Relaxed structures from a DFT study of the Σ25 (430)[001] symmetric tilt grain boundary in bcc Mo

They can include metastable forms and reference structures, such as a clean host or a free molecule. Learned potentials proposed many of the starting structures, and made any amorphous part.

One form of the boundary (Mo80), relaxed in r2SCAN:
80
Lattice="3.1508 0 0 0 15.7539 0 0 0 25.5304" pbc="T T T"
Mo 1.201 13.228 0.094
Mo 2.774 15.451 0.411
Mo 1.103 1.897 0.84
Mo 2.609 4.043 1.13
Mo 0.992 6.241 1.326
Mo 2.613 8.535 1.55
Mo 1.242 10.772 2.081
Mo 2.905 12.898 2.332
Mo 1.32 15.126 2.512
Mo 2.556 1.645 3.221
Mo 0.89 3.792 3.445
Mo 2.444 6.005 3.51
Mo 0.919 8.255 3.582
Mo 0 10.6 4.607
Mo 1.575 12.767 4.607
Mo 0 14.997 4.607
Mo 2.232 8.255 5.633
Mo 0.707 6.005 5.705
Mo 2.261 3.792 5.77
Mo 0.594 1.645 5.994
Mo 1.831 15.126 6.703
Mo 0.246 12.898 6.883
Mo 1.909 10.772 7.134
Mo 0.538 8.535 7.665
Mo 2.159 6.241 7.889
Mo 0.542 4.043 8.085
Mo 2.048 1.897 8.375
Mo 0.377 15.451 8.804
Mo 1.949 13.228 9.121
Mo 0.431 11.061 9.415
Mo 2.068 8.848 9.768
Mo 0.515 6.58 10.052
Mo 2.055 4.368 10.337
Mo 0.429 2.195 10.642
Mo 1.977 0 10.99
Mo 0.429 13.559 11.339
Mo 2.055 11.386 11.643
Mo 0.515 9.174 11.928
Mo 2.068 6.906 12.212
Mo 0.431 4.693 12.565
Mo 1.949 2.526 12.859
Mo 0.377 0.303 13.177
Mo 2.048 13.857 13.606
Mo 0.542 11.71 13.896
Mo 2.159 9.513 14.092
Mo 0.538 7.219 14.315
Mo 1.909 4.981 14.846
Mo 0.246 2.856 15.098
Mo 1.831 0.628 15.277
Mo 0.594 14.109 15.987
Mo 2.261 11.962 16.211
Mo 2.232 7.499 16.347
Mo 0.707 9.749 16.275
Mo 0 0.757 17.373
Mo 1.575 2.987 17.373
Mo 0 5.154 17.373
Mo 0.919 7.499 18.398
Mo 2.444 9.749 18.47
Mo 0.89 11.962 18.535
Mo 2.556 14.109 18.759
Mo 1.32 0.628 19.469
Mo 2.905 2.856 19.648
Mo 1.242 4.981 19.899
Mo 2.613 7.219 20.43
Mo 0.992 9.513 20.654
Mo 2.609 11.71 20.85
Mo 1.103 13.857 21.14
Mo 2.774 0.303 21.569
Mo 1.201 2.526 21.886
Mo 2.72 4.693 22.18
Mo 1.082 6.906 22.534
Mo 2.636 9.174 22.817
Mo 1.096 11.386 23.102
Mo 2.721 13.559 23.407
Mo 1.173 0 23.755
Mo 2.721 2.195 24.104
Mo 1.096 4.368 24.409
Mo 2.636 6.58 24.693
Mo 1.082 8.848 24.977
Mo 2.72 11.061 25.33

One form of the boundary (Mo84), relaxed in r2SCAN:
84
Lattice="3.1508 0 0 0 15.7539 0 0 0 26.7948" pbc="T T T"
Mo 0.335 8.536 0.016
Mo 1.753 10.74 0.622
Mo 0.111 12.871 0.915
Mo 1.658 15.091 1.03
Mo 0.08 1.556 1.112
Mo 1.728 3.823 1.254
Mo 0.525 6.115 1.968
Mo 2.152 8.261 2.173
Mo 1.575 1.444 3.267
Mo 3.15 3.679 3.266
Mo 3.149 10.553 3.273
Mo 1.575 12.758 3.268
Mo 0 14.971 3.267
Mo 1.005 8.26 4.362
Mo 2.633 6.116 4.57
Mo 1.423 3.826 5.278
Mo 3.071 1.558 5.422
Mo 1.493 15.094 5.504
Mo 3.039 12.875 5.622
Mo 1.396 10.744 5.914
Mo 2.818 8.541 6.517
Mo 1.256 6.341 6.869
Mo 2.944 4.127 7.314
Mo 1.435 1.86 7.571
Mo 3.019 15.385 7.747
Mo 1.414 13.2 7.942
Mo 2.946 11.046 8.241
Mo 1.32 8.84 8.669
Mo 2.897 6.625 9.074
Mo 1.362 4.423 9.465
Mo 2.984 2.214 9.747
Mo 1.427 0.003 9.966
Mo 2.984 13.545 10.185
Mo 1.362 11.336 10.467
Mo 2.897 9.134 10.857
Mo 1.319 6.918 11.262
Mo 2.946 4.712 11.691
Mo 1.415 2.558 11.991
Mo 3.019 0.374 12.185
Mo 1.435 13.899 12.36
Mo 2.943 11.63 12.616
Mo 1.253 9.416 13.063
Mo 2.815 7.218 13.413
Mo 1.397 5.014 14.019
Mo 3.04 2.883 14.312
Mo 1.493 0.663 14.428
Mo 3.071 14.198 14.509
Mo 1.423 11.931 14.652
Mo 2.625 9.639 15.366
Mo 0.999 7.493 15.57
Mo 0 0.783 16.665
Mo 1.576 2.996 16.666
Mo 0.001 5.201 16.671
Mo 0.001 12.075 16.663
Mo 1.575 14.31 16.664
Mo 2.146 7.494 17.759
Mo 0.517 9.638 17.967
Mo 1.728 11.927 18.675
Mo 0.08 14.195 18.819
Mo 1.658 0.66 18.902
Mo 0.112 2.878 19.019
Mo 1.755 5.01 19.312
Mo 0.333 7.213 19.914
Mo 1.895 9.413 20.267
Mo 0.207 11.627 20.711
Mo 1.716 13.894 20.969
Mo 0.132 0.369 21.145
Mo 1.737 2.554 21.339
Mo 0.205 4.708 21.638
Mo 1.831 6.914 22.066
Mo 0.253 9.129 22.472
Mo 1.788 11.331 22.862
Mo 0.167 13.54 23.145
Mo 1.724 15.751 23.363
Mo 0.167 2.209 23.582
Mo 1.789 4.418 23.864
Mo 0.254 6.62 24.254
Mo 1.831 8.836 24.659
Mo 0.205 11.042 25.089
Mo 1.736 13.195 25.388
Mo 0.132 15.38 25.583
Mo 1.716 1.855 25.757
Mo 0.208 4.123 26.014
Mo 1.898 6.337 26.461

One form of the boundary (Mo86), relaxed in r2SCAN:
86
Lattice="3.1508 0 0 0 15.7539 0 0 0 27.4237" pbc="T T T"
Mo 2.104 15.609 0.065
Mo 0.538 2.09 0.464
Mo 2.163 4.294 0.862
Mo 0.624 6.435 1.144
Mo 2.223 8.599 1.339
Mo 0.637 10.809 1.517
Mo 2.149 13.085 1.79
Mo 0.462 15.312 2.246
Mo 2.029 1.777 2.609
Mo 0.601 3.978 3.187
Mo 2.246 6.101 3.48
Mo 0.702 8.311 3.593
Mo 2.279 10.522 3.674
Mo 0.633 12.784 3.822
Mo 1.843 15.08 4.541
Mo 0.22 1.476 4.742
Mo 2.363 3.774 5.835
Mo 0.788 5.981 5.835
Mo 2.363 8.19 5.835
Mo 0.788 10.409 5.835
Mo 2.363 12.642 5.835
Mo 1.356 1.476 6.928
Mo 2.883 15.08 7.129
Mo 0.943 12.784 7.848
Mo 2.448 10.522 7.996
Mo 0.874 8.311 8.077
Mo 2.48 6.101 8.19
Mo 0.974 3.978 8.483
Mo 2.697 1.777 9.061
Mo 1.114 15.312 9.424
Mo 2.578 13.085 9.88
Mo 0.938 10.809 10.153
Mo 2.503 8.599 10.331
Mo 0.952 6.435 10.526
Mo 2.563 4.294 10.808
Mo 1.038 2.09 11.206
Mo 2.622 15.609 11.605
Mo 1.018 13.367 12.013
Mo 2.553 11.142 12.331
Mo 0.953 8.96 12.586
Mo 2.528 6.794 12.795
Mo 0.977 4.612 13.051
Mo 2.593 2.387 13.369
Mo 1.047 0.145 13.777
Mo 2.613 13.664 14.176
Mo 0.988 11.46 14.574
Mo 2.527 9.318 14.856
Mo 0.928 7.155 15.051
Mo 2.514 4.945 15.229
Mo 1.002 2.669 15.502
Mo 2.689 0.441 15.958
Mo 1.121 13.977 16.32
Mo 2.55 11.776 16.899
Mo 0.905 9.653 17.191
Mo 2.449 7.443 17.305
Mo 0.872 5.232 17.386
Mo 2.518 2.97 17.534
Mo 1.308 0.673 18.253
Mo 2.931 14.278 18.454
Mo 0.788 3.112 19.547
Mo 2.363 5.345 19.547
Mo 0.788 7.564 19.547
Mo 2.363 9.773 19.547
Mo 0.788 11.98 19.547
Mo 1.795 14.278 20.64
Mo 0.268 0.673 20.841
Mo 2.208 2.97 21.56
Mo 0.703 5.232 21.708
Mo 2.277 7.443 21.789
Mo 0.671 9.653 21.902
Mo 2.176 11.776 22.194
Mo 0.454 13.977 22.773
Mo 2.037 0.441 23.136
Mo 0.573 2.669 23.592
Mo 2.213 4.945 23.865
Mo 0.648 7.155 24.043
Mo 2.199 9.318 24.238
Mo 0.587 11.46 24.519
Mo 2.113 13.664 24.918
Mo 0.528 0.145 25.317
Mo 2.133 2.387 25.725
Mo 0.598 4.612 26.043
Mo 2.198 6.794 26.298
Mo 0.622 8.96 26.507
Mo 2.173 11.142 26.763
Mo 0.557 13.367 27.081

One form of the boundary (Mo162), relaxed in r2SCAN:
162
Lattice="6.3016 0 0 3.1508 15.7539 0 0 0 25.9101" pbc="T T T"
Mo 3.496 13.528 0.248
Mo 6.647 13.533 0.255
Mo 8.193 15.747 0.54
Mo 1.891 0.007 0.568
Mo 3.496 2.226 0.86
Mo 6.647 2.221 0.853
Mo 1.973 4.403 1.175
Mo 5.125 4.407 1.166
Mo 3.591 6.598 1.484
Mo 6.741 6.599 1.486
Mo 2.005 8.837 1.803
Mo 5.157 8.833 1.808
Mo 3.516 11.037 2.175
Mo 6.667 11.038 2.174
Mo 5.033 13.205 2.464
Mo 8.182 13.21 2.469
Mo 3.439 15.411 2.719
Mo 6.585 15.428 2.744
Mo 5.055 1.906 3.028
Mo 1.947 1.918 3.08
Mo 3.608 4.113 3.415
Mo 6.755 4.102 3.421
Mo 2.085 6.269 3.674
Mo 5.237 6.252 3.684
Mo 3.641 8.519 3.933
Mo 6.789 8.521 3.93
Mo 8.169 10.749 4.461
Mo 5.02 10.758 4.477
Mo 3.354 12.887 4.726
Mo 6.5 12.872 4.737
Mo 4.912 15.101 4.876
Mo 8.043 15.104 4.901
Mo 6.52 1.57 5.068
Mo 3.551 1.647 5.275
Mo 2.182 3.863 5.742
Mo 5.322 3.793 5.784
Mo 3.833 5.998 5.909
Mo 6.974 6.008 5.911
Mo 2.208 8.238 5.989
Mo 5.362 8.242 5.987
Mo 1.575 1.427 7.032
Mo 3.155 10.572 7.009
Mo 7.877 12.745 7.032
Mo 4.726 12.773 7.032
Mo 3.131 14.965 7.031
Mo 6.321 14.965 7.033
Mo 6.297 10.572 7.055
Mo 4.091 8.242 8.076
Mo 7.244 8.238 8.074
Mo 2.479 6.008 8.152
Mo 5.619 5.998 8.155
Mo 4.131 3.793 8.28
Mo 0.968 3.863 8.321
Mo 5.902 1.647 8.789
Mo 2.932 1.57 8.995
Mo 4.54 15.101 9.188
Mo 7.711 15.104 9.163
Mo 2.952 12.872 9.326
Mo 6.099 12.887 9.337
Mo 7.585 10.749 9.602
Mo 4.432 10.758 9.586
Mo 2.663 8.521 10.134
Mo 5.811 8.519 10.131
Mo 4.215 6.252 10.379
Mo 7.367 6.269 10.389
Mo 2.697 4.102 10.642
Mo 5.844 4.113 10.649
Mo 1.203 1.918 10.983
Mo 4.397 1.906 11.035
Mo 6.013 15.411 11.344
Mo 9.169 15.428 11.319
Mo 4.42 13.205 11.599
Mo 7.572 13.21 11.595
Mo 2.785 11.038 11.889
Mo 5.937 11.037 11.888
Mo 4.295 8.833 12.256
Mo 7.447 8.837 12.26
Mo 2.711 6.599 12.578
Mo 5.861 6.598 12.579
Mo 1.178 4.403 12.889
Mo 4.327 4.407 12.898
Mo 2.806 2.221 13.21
Mo 5.957 2.226 13.203
Mo 1.26 0.007 13.495
Mo 7.561 15.747 13.523
Mo 2.806 13.533 13.808
Mo 5.957 13.528 13.815
Mo 4.327 11.346 14.121
Mo 7.479 11.351 14.13
Mo 2.711 9.155 14.441
Mo 5.861 9.156 14.439
Mo 4.295 6.921 14.763
Mo 7.447 6.917 14.758
Mo 2.785 4.716 15.129
Mo 5.937 4.717 15.13
Mo 1.27 2.544 15.424
Mo 4.42 2.549 15.419
Mo 2.868 0.326 15.699
Mo 6.013 0.343 15.674
Mo 4.397 13.848 15.983
Mo 7.505 13.836 16.035
Mo 5.844 11.641 16.37
Mo 2.697 11.652 16.376
Mo 4.215 9.502 16.639
Mo 7.367 9.485 16.629
Mo 2.663 7.233 16.885
Mo 5.811 7.235 16.888
Mo 1.284 5.005 17.416
Mo 4.432 4.995 17.432
Mo 2.952 2.882 17.692
Mo 6.099 2.867 17.681
Mo 4.54 0.653 17.831
Mo 1.409 0.649 17.856
Mo 2.932 14.184 18.023
Mo 5.902 14.106 18.23
Mo 7.27 11.891 18.697
Mo 4.131 11.961 18.739
Mo 4.091 7.512 18.942
Mo 7.244 7.516 18.944
Mo 2.479 9.746 18.866
Mo 5.619 9.756 18.864
Mo 3.131 0.789 19.988
Mo 6.321 0.789 19.986
Mo 1.575 3.009 19.987
Mo 4.726 2.981 19.987
Mo 3.155 5.182 20.01
Mo 6.297 5.182 19.964
Mo 7.877 14.327 19.987
Mo 2.208 7.516 21.029
Mo 5.362 7.512 21.031
Mo 6.974 9.746 21.107
Mo 3.833 9.756 21.11
Mo 5.322 11.961 21.235
Mo 8.484 11.891 21.276
Mo 3.551 14.106 21.744
Mo 6.52 14.184 21.95
Mo 1.742 0.649 22.118
Mo 4.912 0.653 22.143
Mo 3.354 2.867 22.292
Mo 6.5 2.882 22.281
Mo 5.02 4.995 22.542
Mo 1.867 5.005 22.557
Mo 3.641 7.235 23.086
Mo 6.789 7.233 23.089
Mo 2.085 9.485 23.344
Mo 5.237 9.502 23.334
Mo 3.608 11.641 23.604
Mo 6.755 11.652 23.597
Mo 8.249 13.836 23.938
Mo 5.055 13.848 23.99
Mo 0.283 0.326 24.274
Mo 3.439 0.343 24.3
Mo 1.881 2.544 24.55
Mo 5.033 2.549 24.555
Mo 3.516 4.717 24.844
Mo 6.667 4.716 24.844
Mo 2.005 6.917 25.215
Mo 5.157 6.921 25.211
Mo 3.591 9.156 25.534
Mo 6.741 9.155 25.533
Mo 8.275 11.351 25.844
Mo 5.125 11.346 25.853

One form of the boundary (Mo88), relaxed in r2SCAN:
88
Lattice="3.1508 0 0 0 15.7539 0 0 0 28.0596" pbc="T T T"
Mo 0.247 8.856 0.069
Mo 1.814 11.095 0.438
Mo 0.199 13.281 0.813
Mo 1.744 15.403 1.099
Mo 0.147 1.801 1.296
Mo 1.731 4.014 1.493
Mo 0.213 6.305 1.771
Mo 1.897 8.547 2.24
Mo 0.329 10.769 2.584
Mo 1.765 12.958 3.158
Mo 0.12 15.075 3.445
Mo 1.665 1.523 3.56
Mo 0.087 3.731 3.645
Mo 1.729 6.001 3.796
Mo 0.519 8.303 4.515
Mo 2.143 10.461 4.719
Mo 3.15 1.404 5.808
Mo 1.575 3.622 5.807
Mo 3.148 5.855 5.806
Mo 0 12.756 5.813
Mo 1.576 14.956 5.809
Mo 1.014 10.461 6.899
Mo 2.642 8.303 7.109
Mo 1.421 6.006 7.815
Mo 3.063 3.735 7.97
Mo 1.486 1.527 8.056
Mo 3.031 15.079 8.172
Mo 1.386 12.962 8.461
Mo 2.824 10.775 9.031
Mo 1.257 8.551 9.379
Mo 2.936 6.309 9.843
Mo 1.419 4.019 10.121
Mo 3.003 1.806 10.32
Mo 1.407 15.409 10.518
Mo 2.952 13.286 10.804
Mo 1.337 11.099 11.178
Mo 2.905 8.86 11.546
Mo 1.347 6.6 11.955
Mo 2.948 4.34 12.286
Mo 1.391 2.144 12.575
Mo 2.975 0.003 12.823
Mo 1.391 13.615 13.07
Mo 2.948 11.419 13.359
Mo 1.347 9.158 13.69
Mo 2.904 6.898 14.099
Mo 1.336 4.659 14.468
Mo 2.952 2.473 14.843
Mo 1.407 0.351 15.129
Mo 3.004 13.953 15.325
Mo 1.42 11.74 15.523
Mo 2.938 9.449 15.801
Mo 1.254 7.207 16.27
Mo 2.821 4.984 16.614
Mo 1.386 2.796 17.187
Mo 3.031 0.679 17.475
Mo 1.486 14.23 17.589
Mo 3.064 12.023 17.674
Mo 1.422 9.753 17.826
Mo 2.631 7.451 18.545
Mo 1.008 5.293 18.748
Mo 1.575 0.798 19.838
Mo 0 2.997 19.843
Mo 0.003 9.899 19.836
Mo 1.576 12.132 19.837
Mo 0 14.35 19.838
Mo 2.137 5.293 20.929
Mo 0.509 7.451 21.139
Mo 1.73 9.748 21.845
Mo 0.087 12.019 22
Mo 1.665 14.227 22.086
Mo 0.12 0.675 22.202
Mo 1.765 2.792 22.49
Mo 0.326 4.979 23.061
Mo 1.894 7.203 23.409
Mo 0.214 9.445 23.872
Mo 1.732 11.735 24.151
Mo 0.147 13.948 24.35
Mo 1.744 0.345 24.548
Mo 0.199 2.468 24.834
Mo 1.813 4.654 25.207
Mo 0.246 6.894 25.576
Mo 1.804 9.154 25.985
Mo 0.203 11.414 26.316
Mo 1.76 13.61 26.605
Mo 0.175 15.751 26.853
Mo 1.76 2.139 27.1
Mo 0.202 4.335 27.389
Mo 1.804 6.596 27.72

The cleaved cell (Mo80), relaxed in r2SCAN with forces of up to 0.15 eV/Å left:
80
Lattice="3.1508 0 0 0 15.7539 0 0 0 38.5304" pbc="T T F"
Mo 2.064 7.976 6.913
Mo 0.483 5.975 7.155
Mo 2.054 3.741 7.501
Mo 0.474 1.554 7.805
Mo 2.055 15.092 8.102
Mo 0.488 12.91 8.396
Mo 2.067 10.73 8.66
Mo 0.491 8.507 8.886
Mo 2.059 6.245 9.294
Mo 0.475 4.055 9.589
Mo 2.048 1.835 9.911
Mo 0.476 15.396 10.213
Mo 2.064 13.195 10.532
Mo 0.5 11.001 10.802
Mo 2.077 8.795 11.132
Mo 0.487 6.588 11.466
Mo 2.038 4.361 11.802
Mo 0.45 2.162 12.122
Mo 2.037 15.7 12.448
Mo 0.492 13.517 12.763
Mo 2.094 11.345 13.046
Mo 0.529 9.149 13.321
Mo 2.071 6.895 13.634
Mo 0.446 4.684 14.005
Mo 1.984 2.487 14.321
Mo 0.422 0.26 14.635
Mo 2.083 13.815 15.028
Mo 0.561 11.667 15.301
Mo 2.169 9.482 15.505
Mo 0.543 7.208 15.742
Mo 1.94 4.966 16.269
Mo 0.286 2.833 16.537
Mo 1.887 0.578 16.742
Mo 0.577 14.075 17.367
Mo 2.257 11.949 17.619
Mo 0.71 9.74 17.695
Mo 2.237 7.493 17.781
Mo 0.102 0.77 18.819
Mo 1.634 2.997 18.799
Mo 0.077 5.169 18.755
Mo 0.931 7.526 19.837
Mo 2.439 9.773 19.89
Mo 0.866 11.984 19.941
Mo 2.506 14.157 20.086
Mo 1.36 0.688 20.933
Mo 2.958 2.911 21.067
Mo 1.283 5.036 21.32
Mo 2.635 7.278 21.872
Mo 0.995 9.566 22.08
Mo 2.596 11.769 22.243
Mo 1.089 13.915 22.55
Mo 2.795 0.353 23.003
Mo 1.238 2.594 23.316
Mo 2.764 4.762 23.597
Mo 1.116 6.98 23.968
Mo 2.645 9.229 24.248
Mo 1.086 11.444 24.516
Mo 2.693 13.608 24.812
Mo 1.166 0.058 25.187
Mo 2.751 2.258 25.505
Mo 1.157 4.464 25.824
Mo 2.704 6.663 26.132
Mo 1.108 8.896 26.441
Mo 2.682 11.093 26.728
Mo 1.126 13.297 27.042
Mo 2.715 15.478 27.38
Mo 1.148 1.931 27.739
Mo 2.718 4.138 28.03
Mo 1.128 6.356 28.356
Mo 2.696 8.556 28.644
Mo 1.12 10.778 28.954
Mo 2.7 12.956 29.23
Mo 1.135 15.198 29.639
Mo 2.717 1.665 29.871
Mo 1.141 3.85 30.152
Mo 2.705 6.053 30.449
Mo 1.125 8.274 30.753
Mo 2.696 10.463 31.041
Mo 1.125 12.689 31.39
Mo 2.705 14.681 31.617
